Relaxed surfaces of Ni26Bi15S16 (Pm)

Miller indices refer to the conventional cell with roughly a = 11.0 Å, b = 16.1 Å, c = 7.9 Å, beta = 133.8°. A slab's termination, or an adsorbate's site, needn't be the most stable one. Unless it was free, the lattice is the bulk crystal's, which may come from another functional.

A (001) slab (30 Bi, 52 Ni and 32 S atoms), relaxed in RPBE with the first 41 atoms held:
114
Lattice="11.1183 0 0 0 16.5955 0 0 0 23.9567" pbc="T T F"
Ni 1.285 0 9.815
Bi 9.691 4.135 10.269
Bi 4.17 8.298 10.268
Bi 9.691 12.461 10.269
Ni 1.401 4.159 10.362
Bi 9.761 8.298 10.411
Ni 1.401 12.437 10.362
Bi 4.158 0 10.516
Ni 6.941 0 10.502
Bi 4.196 4.13 10.471
Bi 4.196 12.465 10.471
S 7.011 2.181 10.6
S 1.387 6.335 10.645
Ni 6.943 8.298 10.621
S 1.387 10.261 10.645
S 7.011 14.414 10.6
S 1.238 1.967 10.725
S 6.957 6.106 10.661
S 6.957 10.489 10.661
S 1.238 14.629 10.725
S 4.263 1.898 13.231
S 4.263 14.697 13.231
Bi 7.107 0 13.263
S 9.72 2.115 13.308
S 9.797 6.11 13.262
S 4.227 6.314 13.257
Ni 9.794 8.298 13.261
S 4.227 10.281 13.257
S 9.797 10.486 13.262
S 9.72 14.48 13.308
Ni 4.227 4.124 13.432
Ni 4.227 12.471 13.432
Bi 1.387 4.147 13.459
Bi 6.982 8.298 13.493
Bi 1.387 12.449 13.459
Bi 7.067 4.164 13.564
Bi 7.067 12.431 13.564
Bi 1.476 0 13.701
Bi 1.437 8.298 13.669
Ni 9.803 0 13.885
Ni 4.279 0 14.389
S 9.736 1.981 7.15
S 4.174 6.144 7.228
S 9.73 6.275 7.201
S 9.73 10.321 7.201
S 4.174 10.451 7.228
S 9.736 14.615 7.15
Bi 1.363 0 7.277
S 4.103 2.121 7.293
S 4.103 14.475 7.293
Bi 6.886 4.157 7.483
Bi 1.344 8.298 7.55
Bi 6.886 12.439 7.483
Bi 1.442 4.17 7.572
Ni 4.168 8.298 7.614
Bi 1.442 12.425 7.572
Bi 6.964 0 7.68
Ni 9.733 4.146 7.66
Bi 6.932 8.298 7.678
Ni 9.733 12.45 7.66
Ni 4.122 0 7.872
Ni 9.743 0 8.126
Ni 0.042 2.168 8.841
Ni 8.273 2.207 8.799
Ni 0.042 14.428 8.841
Ni 8.273 14.389 8.799
Ni 8.309 6.195 8.916
Ni 2.769 6.25 8.942
Ni 2.769 10.345 8.942
Ni 8.309 10.4 8.916
Ni 5.513 2.182 8.981
Ni 5.551 6.084 8.967
Ni 11.103 6.318 8.951
Ni 11.103 10.277 8.951
Ni 5.551 10.512 8.967
Ni 5.513 14.414 8.981
Ni 2.753 2.115 9.058
Ni 2.753 14.48 9.058
Ni 2.785 2.214 14.843
Ni 2.785 14.381 14.843
Ni 5.666 2.199 14.9
Ni 5.634 6.31 14.94
Ni 5.634 10.285 14.94
Ni 5.666 14.396 14.9
Ni 0.02 2.166 14.986
Ni 0.071 6.112 14.981
Ni 2.85 6.227 14.971
Ni 8.43 6.2 14.995
Ni 2.85 10.368 14.971
Ni 8.43 10.396 14.995
Ni 0.071 10.483 14.981
Ni 0.02 14.429 14.986
Ni 8.414 2.088 15.101
Ni 8.414 14.507 15.101
Ni 6.881 0 15.861
Ni 7.042 4.124 16.187
Ni 7.042 12.472 16.187
Ni 1.487 0 16.322
Bi 4.189 4.114 16.283
Ni 1.437 8.298 16.308
Bi 4.26 8.298 16.337
Bi 9.782 8.298 16.262
Bi 4.189 12.481 16.283
Bi 9.834 4.142 16.406
Bi 9.834 12.454 16.406
Bi 9.855 0 16.542
S 1.518 2.144 16.653
S 1.464 6.144 16.702
S 6.999 6.249 16.688
S 6.999 10.347 16.688
S 1.464 10.451 16.702
S 1.518 14.452 16.653
S 6.882 1.984 16.758
S 6.882 14.612 16.758

A (001) slab (30 Bi, 52 Ni and 32 S atoms), relaxed in RPBE with the first 66 atoms held:
114
Lattice="11.1183 0 0 0 16.5955 0 0 0 23.9567" pbc="T T F"
S 6.882 1.984 5.949
S 6.882 14.612 5.949
S 1.464 6.144 6.004
S 6.999 6.249 6.019
S 6.999 10.347 6.019
S 1.464 10.451 6.004
S 1.518 2.144 6.054
S 1.518 14.452 6.054
Bi 9.855 0 6.164
Bi 9.834 4.142 6.3
Bi 9.834 12.454 6.3
Ni 1.487 0 6.385
Bi 4.189 4.114 6.424
Ni 1.437 8.298 6.399
Bi 4.26 8.298 6.37
Bi 9.782 8.298 6.445
Bi 4.189 12.481 6.424
Ni 7.042 4.124 6.52
Ni 7.042 12.472 6.52
Ni 6.881 0 6.846
Ni 8.414 2.088 7.606
Ni 8.414 14.507 7.606
Ni 0.02 2.166 7.721
Ni 0.071 6.112 7.726
Ni 2.85 6.227 7.736
Ni 8.43 6.2 7.712
Ni 2.85 10.368 7.736
Ni 8.43 10.396 7.712
Ni 0.071 10.483 7.726
Ni 0.02 14.429 7.721
Ni 5.666 2.199 7.807
Ni 5.634 6.31 7.767
Ni 5.634 10.285 7.767
Ni 5.666 14.396 7.807
Ni 2.785 2.214 7.863
Ni 2.785 14.381 7.863
Ni 4.279 0 8.318
Ni 9.803 0 8.821
Bi 1.476 0 9.006
Bi 1.437 8.298 9.037
Bi 7.067 4.164 9.142
Bi 7.067 12.431 9.142
Bi 1.387 4.147 9.248
Bi 6.982 8.298 9.214
Bi 1.387 12.449 9.248
Ni 4.227 4.124 9.275
Ni 4.227 12.471 9.275
Bi 7.107 0 9.443
S 9.72 2.115 9.398
S 9.797 6.11 9.445
S 4.227 6.314 9.449
Ni 9.794 8.298 9.445
S 4.227 10.281 9.449
S 9.797 10.486 9.445
S 9.72 14.48 9.398
S 4.263 1.898 9.475
S 4.263 14.697 9.475
S 1.238 1.967 11.981
S 6.957 6.106 12.046
S 6.957 10.489 12.046
S 1.238 14.629 11.981
S 7.011 2.181 12.106
S 1.387 6.335 12.062
Ni 6.943 8.298 12.086
S 1.387 10.261 12.062
S 7.011 14.414 12.106
Bi 4.134 0 12.257
Ni 6.887 0 12.312
Bi 4.185 4.133 12.254
Bi 9.691 4.098 12.319
Bi 4.179 8.298 12.266
Bi 9.776 8.298 12.298
Bi 4.185 12.463 12.254
Bi 9.691 12.498 12.319
Ni 1.376 4.164 12.425
Ni 1.376 12.432 12.425
Ni 1.278 0 12.915
Ni 2.753 2.124 13.656
Ni 5.518 2.171 13.728
Ni 5.544 6.112 13.729
Ni 11.099 6.291 13.74
Ni 11.099 10.305 13.74
Ni 5.544 10.484 13.729
Ni 5.518 14.425 13.728
Ni 2.753 14.471 13.656
Ni 8.319 6.176 13.766
Ni 2.779 6.27 13.751
Ni 2.779 10.325 13.751
Ni 8.319 10.42 13.766
Ni 0.043 2.178 13.858
Ni 8.277 2.195 13.892
Ni 0.043 14.418 13.858
Ni 8.277 14.4 13.892
Ni 9.777 0 14.584
Ni 4.116 0 14.901
Ni 4.186 8.298 14.925
Ni 9.739 4.144 14.952
Bi 6.95 8.298 15.011
Ni 9.739 12.452 14.952
Bi 6.974 0 15.072
Bi 1.335 8.298 15.126
Bi 1.442 4.181 15.163
Bi 6.884 4.165 15.196
Bi 1.442 12.415 15.163
Bi 6.884 12.43 15.196
S 4.108 2.133 15.42
S 4.108 14.462 15.42
Bi 1.359 0 15.452
S 9.733 1.992 15.544
S 4.175 6.176 15.467
S 9.727 6.255 15.485
S 9.727 10.34 15.485
S 4.175 10.419 15.467
S 9.733 14.603 15.544

A (001) slab with H added as an adsorbate (30 Bi, 1 H, 52 Ni and 32 S atoms), relaxed in RPBE with the first 66 atoms held:
115
Lattice="11.1183 0 0 0 16.5955 0 0 0 23.9567" pbc="T T F"
S 6.882 1.984 5.949
S 6.882 14.612 5.949
S 1.464 6.144 6.004
S 6.999 6.249 6.019
S 6.999 10.347 6.019
S 1.464 10.451 6.004
S 1.518 2.144 6.054
S 1.518 14.452 6.054
Bi 9.855 0 6.164
Bi 9.834 4.142 6.3
Bi 9.834 12.454 6.3
Ni 1.487 0 6.385
Bi 4.189 4.114 6.424
Ni 1.437 8.298 6.399
Bi 4.26 8.298 6.37
Bi 9.782 8.298 6.445
Bi 4.189 12.481 6.424
Ni 7.042 4.124 6.52
Ni 7.042 12.472 6.52
Ni 6.881 0 6.846
Ni 8.414 2.088 7.606
Ni 8.414 14.507 7.606
Ni 0.02 2.166 7.721
Ni 0.071 6.112 7.726
Ni 2.85 6.227 7.736
Ni 8.43 6.2 7.712
Ni 2.85 10.368 7.736
Ni 8.43 10.396 7.712
Ni 0.071 10.483 7.726
Ni 0.02 14.429 7.721
Ni 5.666 2.199 7.807
Ni 5.634 6.31 7.767
Ni 5.634 10.285 7.767
Ni 5.666 14.396 7.807
Ni 2.785 2.214 7.863
Ni 2.785 14.381 7.863
Ni 4.279 0 8.318
Ni 9.803 0 8.821
Bi 1.476 0 9.006
Bi 1.437 8.298 9.037
Bi 7.067 4.164 9.142
Bi 7.067 12.431 9.142
Bi 1.387 4.147 9.248
Bi 6.982 8.298 9.214
Bi 1.387 12.449 9.248
Ni 4.227 4.124 9.275
Ni 4.227 12.471 9.275
Bi 7.107 0 9.443
S 9.72 2.115 9.398
S 9.797 6.11 9.445
S 4.227 6.314 9.449
Ni 9.794 8.298 9.445
S 4.227 10.281 9.449
S 9.797 10.486 9.445
S 9.72 14.48 9.398
S 4.263 1.898 9.475
S 4.263 14.697 9.475
S 1.238 1.967 11.981
S 6.957 6.106 12.046
S 6.957 10.489 12.046
S 1.238 14.629 11.981
S 7.011 2.181 12.106
S 1.387 6.335 12.062
Ni 6.943 8.298 12.086
S 1.387 10.261 12.062
S 7.011 14.414 12.106
Bi 4.178 8.297 12.243
Bi 4.125 16.588 12.234
Ni 6.882 -0.001 12.311
Bi 4.181 4.129 12.273
Bi 9.774 8.306 12.297
Bi 4.184 12.463 12.257
Bi 9.689 12.498 12.319
Bi 9.666 4.091 12.391
Ni 1.375 12.429 12.434
Ni 1.369 4.169 12.495
Ni 1.261 -0.001 12.914
Ni 2.746 2.112 13.667
Ni 5.523 2.151 13.734
Ni 5.542 6.129 13.729
Ni 11.099 6.297 13.743
Ni 2.784 10.326 13.748
Ni 11.102 10.315 13.743
Ni 5.542 10.472 13.725
Ni 5.517 14.433 13.728
Ni 2.754 14.48 13.659
Ni 8.321 6.161 13.773
Ni 2.781 6.267 13.751
Ni 8.32 10.424 13.766
Ni 0.033 2.199 13.859
Ni 8.283 2.21 13.902
Ni 0.051 14.402 13.851
Ni 8.269 14.394 13.887
Ni 9.77 16.576 14.441
Ni 4.189 8.295 14.894
Ni 4.094 16.593 14.868
Bi 6.965 8.295 15.013
Ni 9.733 12.464 14.956
Bi 1.348 8.302 15.117
Bi 6.969 16.593 15.073
Ni 9.716 4.148 15.233
Bi 1.461 4.167 15.195
Bi 6.851 4.157 15.192
Bi 1.437 12.409 15.171
Bi 6.882 12.426 15.194
S 4.107 2.118 15.427
S 4.11 14.469 15.425
Bi 1.363 16.572 15.45
S 9.741 1.91 15.534
S 4.173 6.183 15.468
S 9.725 6.325 15.451
S 4.179 10.409 15.467
S 9.729 10.352 15.487
S 9.735 14.624 15.52
H 9.831 4.145 16.717
